Relaxed structures from a DFT study of the recoil ejection of O from the surface of initially bare TiN(100), then modified (added O: 5.6 per nm²)

They can include metastable forms, forms that only their symmetry keeps from distorting, and reference structures, such as a clean host or a free molecule. Many lattices were held, and may come from another functional. Learned potentials proposed many of the starting structures, and made any amorphous part.

A slab (32 N, 4 O and 32 Ti atoms), relaxed in r2SCAN with the first 32 atoms held:
68
Lattice="8.4487 0 0 0 8.4487 0 0 0 22.4" pbc="T T F"
N 0 0 2
Ti 2.112 0 2
N 4.224 0 2
Ti 6.337 0 2
Ti 0 2.112 2
N 2.112 2.112 2
Ti 4.224 2.112 2
N 6.337 2.112 2
N 0 4.224 2
Ti 2.112 4.224 2
N 4.224 4.224 2
Ti 6.337 4.224 2
Ti 0 6.337 2
N 2.112 6.337 2
Ti 4.224 6.337 2
N 6.337 6.337 2
Ti 0 0 4.112
N 2.112 0 4.112
Ti 4.224 0 4.112
N 6.337 0 4.112
N 0 2.112 4.112
Ti 2.112 2.112 4.112
N 4.224 2.112 4.112
Ti 6.337 2.112 4.112
Ti 0 4.224 4.112
N 2.112 4.224 4.112
Ti 4.224 4.224 4.112
N 6.337 4.224 4.112
N 0 6.337 4.112
Ti 2.112 6.337 4.112
N 4.224 6.337 4.112
Ti 6.337 6.337 4.112
N 0.001 0 6.202
N 2.113 2.112 6.201
N 4.225 4.225 6.202
N 6.337 6.337 6.201
N 4.225 0 6.264
Ti 2.047 0.065 6.277
Ti 0.065 2.047 6.277
N 6.337 2.112 6.264
Ti 4.16 2.178 6.277
N 0 4.225 6.264
Ti 2.178 4.16 6.277
Ti 6.271 4.289 6.277
N 2.112 6.337 6.264
Ti 4.289 6.271 6.277
Ti 8.384 6.403 6.277
Ti 6.403 8.384 6.277
Ti 4.224 0 8.22
Ti 6.337 2.112 8.221
Ti 0 4.224 8.22
Ti 2.112 6.337 8.221
N 6.255 0.081 8.365
N 4.306 2.03 8.365
N 8.368 2.194 8.365
N 6.418 4.143 8.365
N 2.031 4.306 8.365
N 0.082 6.255 8.365
N 4.143 6.418 8.365
N 2.194 8.367 8.365
Ti 1.056 1.055 9.411
Ti 3.169 3.169 9.411
Ti 5.28 5.28 9.411
Ti 7.393 7.393 9.411
O 0 0 10.454
O 2.112 2.112 10.453
O 4.224 4.224 10.454
O 6.337 6.337 10.453
